Relaxed structures from a DFT study of gaseous OsF4; name: osmium tetrafluoride

They can include metastable forms and fragments. An ion may have rearranged or come apart. Learned potentials proposed many of the starting structures.

The neutral form of OsF4 (4 F and 1 Os atoms, quintet), relaxed in ωB97X-D3(BJ):
5
pbc="F F F"
Os -0.001 0 0
F -0.119 -1.812 -0.422
F 0.129 1.813 0.415
F 1.125 -0.408 1.429
F -1.134 0.407 -1.422

The cation of OsF4 (4 F and 1 Os atoms, charge +1, quartet), relaxed in ωB97X-D3(BJ):
5
pbc="F F F"
Os 0 0 0
F -0.114 -1.746 -0.402
F 0.114 1.746 0.402
F 1.089 -0.39 1.373
F -1.089 0.39 -1.373

The anion of OsF4 (4 F and 1 Os atoms, charge -1, quartet), relaxed in ωB97X-D3(BJ):
5
pbc="F F F"
Os 0 0 -0.001
F -0.1 -1.855 -0.447
F 0.1 1.854 0.447
F 1.55 -0.341 1.064
F -1.55 0.341 -1.063
